Relaxed structures from a DFT study of these cases:
- (dimethylamino)trimethylsilane adsorbed on amorphous MoO3 with 4.1 OH per nm² (a model of molybdenum's native oxide)
- the reaction O-H* + SiMe3(NMe2) → O-SiMe3* + HNMe2 (SiMe3(NMe2) = (dimethylamino)trimethylsilane) on amorphous MoO3 with 4.1 OH per nm² (a model of molybdenum's native oxide)
- the reaction SiMe3(NMe2) → SiMe3* + NMe2* (SiMe3(NMe2) = (dimethylamino)trimethylsilane) on amorphous MoO3 with 4.1 OH per nm² (a model of molybdenum's native oxide)

They can include metastable forms and reference structures, such as a clean host or a free molecule. Learned potentials proposed many of the starting structures, and made any amorphous part.

A slab (C3H14Mo24O75Si), relaxed in r2SCAN+rVV10 with the first 43 atoms held:
117
Lattice="13 0 0 -6.5 11.2583 0 0 0 32.5" pbc="T T F"
O -2.15 4.494 6
O -0.95 9.185 7.229
O 8.567 1.091 7.396
Mo -2.117 4.834 7.626
O -1.539 6.527 7.747
O 6.435 5.624 7.984
O 9.152 5.327 8.115
O -0.499 4.086 8.322
O 10.257 3.019 8.43
O 5.812 8.746 8.506
O 2.169 2.164 8.592
O 3.189 4.625 8.637
Mo -1.074 8.255 8.609
O 0.763 7.199 8.722
Mo 8.962 1.84 8.828
O 2.924 8.847 8.979
O 7.749 3.328 9.081
Mo 7.602 5.463 9.164
O -2.623 8.65 9.317
O 4.824 2.537 9.488
Mo 2.947 3.269 9.6
O 0.022 9.267 9.84
O 9.829 0.616 9.915
O -0.38 1.605 9.937
O 7.693 7.056 9.885
Mo 1.635 8.255 9.87
Mo -0.29 3.282 9.985
O -5.095 9.765 10.029
O 7.378 1.193 10.089
Mo 6.277 8.704 10.109
O -2.503 11.09 10.23
Mo 6.331 2.698 10.397
O 1.331 3.843 10.587
O 6.424 4.612 10.554
O -1.199 6.78 10.633
O 5.244 7.024 10.683
O 5.21 9.742 10.908
Mo -3.538 9.984 10.949
O 9.081 5.018 10.977
O -1.529 3.874 11.064
O 2.178 7.141 11.236
O 3.85 4.557 11.278
O 2.118 9.838 11.312
O 3.041 2.052 11.451
Mo 9.025 0.251 11.62
O 9.074 2.451 11.708
Mo 4.91 5.76 11.886
O -2.716 8.589 11.971
O 5.972 2.443 12.055
Mo 9.672 4.04 12.28
Mo -1.508 7.237 12.258
O -4.091 10.898 12.347
O 7.102 8.254 12.372
O 10.329 0.2 12.656
O 7.537 0.505 12.846
O 0.162 7.737 12.77
O -2.142 5.757 12.938
O 0.852 2.056 13
Mo 2.745 1.686 13.131
O 6.116 5.112 13.103
O 3.918 6.669 13.072
Mo 1.949 7.062 13.214
O 11.107 3.123 13.493
O 4.569 0.713 13.584
O 8.613 4.4 13.619
O 1.483 5.572 13.839
O 3.339 3.062 13.89
Mo 6.282 1.156 13.979
Mo 7.042 8.366 14.106
Mo -0.516 2.283 14.234
O -1.882 8.034 14.429
O 2.201 8.177 14.489
O 6.572 2.843 14.623
O 5.632 9.262 14.649
O -4.526 9.122 14.766
O 2.136 0.724 14.871
O 11.959 0.75 14.882
Mo 6.729 4.732 14.909
O 7.112 6.709 14.863
H -2.274 10.718 14.861
H 2.828 9.531 15.021
O 6.57 0.223 15.34
O 3.293 10.369 15.311
O 0.076 3.24 15.512
O 5.316 4.902 15.768
O -2.481 10.377 15.756
H -0.785 4.683 15.87
O -1.525 5.313 16.038
H 8.491 6.868 16.02
Mo -2.476 8.381 16.01
O 8.007 4.627 16.212
O -3.582 6.795 16.323
Mo 4.84 10.457 16.268
Mo -4.404 11.01 16.386
O 10.2 2.924 16.473
O -6.15 10.66 16.592
Mo 9.907 4.595 16.737
O -1.192 8.13 17.04
H 10.672 1.465 17.091
O 4.758 9.116 17.262
O 10.907 0.552 17.416
O -3.859 9.285 17.353
O 2.455 0.861 17.583
H 6.657 7.629 17.662
O 9.927 4.799 18.405
H 7.721 6.41 18.4
C 7.276 7.397 18.531
Si -4.439 8.704 18.862
H -2.538 7.155 19.266
H -6.049 10.56 19.271
H 6.594 7.34 19.383
C -2.97 8.024 19.764
C -5.177 10.141 19.775
H -2.188 8.777 19.882
H -4.456 10.945 19.933
H -3.282 7.704 20.762
H -5.503 9.786 20.757

A slab (C5H21Mo24NO75Si), relaxed in r2SCAN+rVV10 with the first 43 atoms held:
127
Lattice="13 0 0 -6.5 11.2583 0 0 0 32.5" pbc="T T F"
O -2.15 4.494 6
O -0.95 9.185 7.228
O 8.567 1.091 7.396
Mo -2.117 4.834 7.626
O -1.539 6.527 7.747
O 6.435 5.624 7.984
O 9.152 5.327 8.115
O -0.499 4.086 8.322
O 10.257 3.019 8.43
O 5.812 8.746 8.506
O 2.169 2.164 8.592
O 3.189 4.625 8.637
Mo -1.074 8.255 8.609
O 0.763 7.199 8.722
Mo 8.962 1.84 8.828
O 2.924 8.847 8.979
O 7.749 3.328 9.081
Mo 7.602 5.463 9.164
O -2.623 8.65 9.317
O 4.824 2.537 9.488
Mo 2.947 3.269 9.6
O 0.022 9.267 9.84
O 9.829 0.616 9.915
O -0.38 1.605 9.936
O 7.693 7.056 9.885
Mo 1.635 8.255 9.87
Mo -0.29 3.282 9.985
O -5.095 9.765 10.029
O 7.378 1.193 10.089
Mo 6.277 8.704 10.109
O -2.503 11.09 10.23
Mo 6.331 2.698 10.397
O 1.331 3.843 10.587
O 6.424 4.612 10.554
O -1.199 6.78 10.633
O 5.244 7.024 10.683
O 5.21 9.742 10.908
Mo -3.538 9.984 10.949
O 9.081 5.018 10.977
O -1.529 3.874 11.064
O 2.178 7.141 11.236
O 3.85 4.557 11.278
O 2.118 9.838 11.312
O 3.045 2.047 11.43
Mo 9.014 0.253 11.618
O 9.058 2.443 11.668
Mo 4.914 5.759 11.894
O -2.684 8.609 11.993
O 5.961 2.437 12.052
Mo 9.668 4.016 12.262
Mo -1.506 7.237 12.254
O -4.086 10.898 12.346
O 7.159 8.306 12.394
O 10.314 0.21 12.662
O 7.526 0.512 12.839
O 0.138 7.736 12.791
O 0.83 2.015 12.951
O -2.158 5.76 12.972
Mo 2.731 1.707 13.108
O 6.121 5.169 13.095
O 3.905 6.681 13.086
Mo 1.973 7.053 13.216
O 11.082 3.077 13.468
O 4.534 0.749 13.62
O 8.582 4.372 13.575
O 1.465 5.572 13.824
O 3.28 3.107 13.855
Mo 6.271 1.171 13.978
Mo 7.097 8.383 14.13
Mo -0.533 2.228 14.204
O -1.97 8.011 14.513
O 2.162 8.173 14.502
O 6.56 2.842 14.612
O 5.665 9.238 14.683
H -2.328 5.433 14.814
O -4.51 9.182 14.828
O 11.922 0.705 14.898
O 2.089 0.79 14.872
Mo 6.835 4.735 14.937
O 7.253 6.718 14.861
H -2.283 10.833 14.941
H 2.806 9.496 15.044
O 6.562 0.225 15.333
O 3.28 10.328 15.345
O 0.082 3.154 15.467
O -2.236 4.918 15.633
O 5.402 4.954 15.778
O -2.505 10.482 15.832
H 8.556 6.888 16.041
Mo -2.511 8.482 16.081
O 8.064 4.577 16.187
Mo 4.835 10.445 16.278
Mo -4.433 11.158 16.423
O -3.632 6.988 16.59
O -6.147 10.716 16.654
O -1.202 8.226 17.091
O 4.816 9.069 17.234
H -0.229 4.284 17.299
Mo 9.938 4.721 17.285
H 10.677 1.442 17.375
O 10.206 3.039 17.41
O 10.883 0.477 17.487
O -3.843 9.469 17.452
O 2.39 1.065 17.581
H 0.296 5.924 17.704
H -4.569 8.934 17.798
H 6.823 7.406 17.932
H 5.664 4.463 18.042
C -0.272 5.058 18.061
N -1.643 5.457 18.339
O 8.73 5.126 18.629
H 0.192 4.685 18.981
C 6.937 7.302 19.015
C 6.012 4.348 19.069
H 6.354 3.32 19.201
H -1.014 7.182 19.335
C -1.754 6.387 19.444
H 7.716 7.98 19.377
Si 7.362 5.548 19.481
H -2.745 6.834 19.476
H 5.994 7.629 19.457
H 5.154 4.503 19.729
H -1.568 5.861 20.389
C 7.83 5.449 21.281
H 8.153 4.44 21.544
H 8.641 6.138 21.525
H 6.976 5.702 21.913

A slab (C5H21Mo24NO75Si), relaxed in r2SCAN+rVV10 with the first 43 atoms held:
127
Lattice="13 0 0 -6.5 11.2583 0 0 0 32.5" pbc="T T F"
O -2.151 4.494 6
O -0.95 9.185 7.229
O 8.567 1.091 7.396
Mo -2.117 4.834 7.626
O -1.539 6.527 7.747
O 6.435 5.624 7.984
O 9.152 5.327 8.115
O -0.499 4.087 8.322
O 10.257 3.019 8.43
O 5.813 8.746 8.506
O 2.169 2.164 8.592
O 3.189 4.625 8.637
Mo -1.074 8.255 8.609
O 0.763 7.199 8.722
Mo 8.963 1.84 8.828
O 2.924 8.847 8.979
O 7.749 3.328 9.081
Mo 7.602 5.463 9.164
O -2.623 8.65 9.317
O 4.824 2.537 9.488
Mo 2.947 3.269 9.6
O 0.022 9.267 9.84
O 9.829 0.616 9.915
O -0.38 1.605 9.937
O 7.693 7.056 9.885
Mo 1.635 8.255 9.87
Mo -0.291 3.282 9.985
O -5.095 9.765 10.029
O 7.378 1.193 10.089
Mo 6.277 8.704 10.109
O -2.503 11.09 10.23
Mo 6.331 2.698 10.397
O 1.331 3.843 10.587
O 6.424 4.612 10.554
O -1.199 6.78 10.633
O 5.244 7.024 10.683
O 5.21 9.742 10.908
Mo -3.538 9.984 10.949
O 9.081 5.018 10.977
O -1.529 3.874 11.064
O 2.178 7.141 11.236
O 3.85 4.557 11.278
O 2.118 9.838 11.312
O 3.043 2.053 11.451
Mo 9.026 0.251 11.624
O 9.082 2.45 11.696
Mo 4.912 5.76 11.884
O -2.707 8.592 11.979
O 5.969 2.438 12.053
Mo 9.676 4.038 12.274
Mo -1.507 7.231 12.259
O -4.086 10.899 12.349
O 7.128 8.277 12.368
O 10.33 0.198 12.663
O 0.16 7.73 12.772
O 7.549 0.518 12.85
O -2.137 5.745 12.938
O 0.854 2.023 13.016
Mo 2.764 1.693 13.131
O 6.133 5.145 13.086
O 3.913 6.67 13.082
Mo 1.963 7.068 13.211
O 11.104 3.089 13.495
O 4.55 0.733 13.614
O 8.612 4.387 13.612
O 3.318 3.093 13.88
O 1.486 5.591 13.865
Mo 6.286 1.162 13.99
Mo 7.075 8.379 14.103
Mo -0.517 2.262 14.241
O -1.889 8.004 14.452
O 2.196 8.205 14.474
O 6.567 2.833 14.627
O 5.66 9.265 14.66
O -4.503 9.153 14.764
O 11.975 0.735 14.928
O 2.149 0.767 14.916
Mo 6.75 4.747 14.891
O 7.181 6.722 14.861
H -2.245 10.719 14.936
H 2.837 9.518 15.027
O 6.566 0.202 15.338
O 3.306 10.341 15.357
O 0.072 3.25 15.499
O 5.33 4.935 15.737
O -2.473 10.366 15.82
H -0.826 4.669 15.908
H 8.518 6.841 15.94
Mo -2.467 8.355 16.036
H 2.451 4.356 16.101
O -1.557 5.296 16.115
O 8.038 4.606 16.22
H 1.378 6.566 16.338
Mo 4.864 10.427 16.289
O -3.61 6.828 16.399
Mo -4.387 11.048 16.414
O 10.22 2.886 16.577
O -6.113 10.657 16.641
Mo 9.873 4.554 16.811
O -1.18 8.107 17.066
H 10.684 1.421 17.154
C 2.542 4.254 17.188
O 4.833 9.064 17.261
H 3.587 4.481 17.444
C 1.71 6.513 17.382
H 2.744 6.887 17.405
O -3.833 9.301 17.379
O 10.924 0.499 17.458
H 2.335 3.22 17.46
O 2.475 0.879 17.636
H -4.526 8.779 17.798
N 1.64 5.156 17.86
H -0.606 3.065 18.04
H 1.078 7.173 17.97
O 9.858 4.79 18.476
H 0.658 2.2 18.906
C -0.049 3.029 18.976
H -1.009 6.294 19.005
Si 0.817 4.645 19.325
H -0.755 2.8 19.779
C -0.358 5.996 19.828
H 0.169 6.883 20.185
H 2.829 3.604 20.337
H -0.998 5.64 20.638
C 2.102 4.355 20.656
H 2.643 5.272 20.898
H 1.627 3.99 21.57
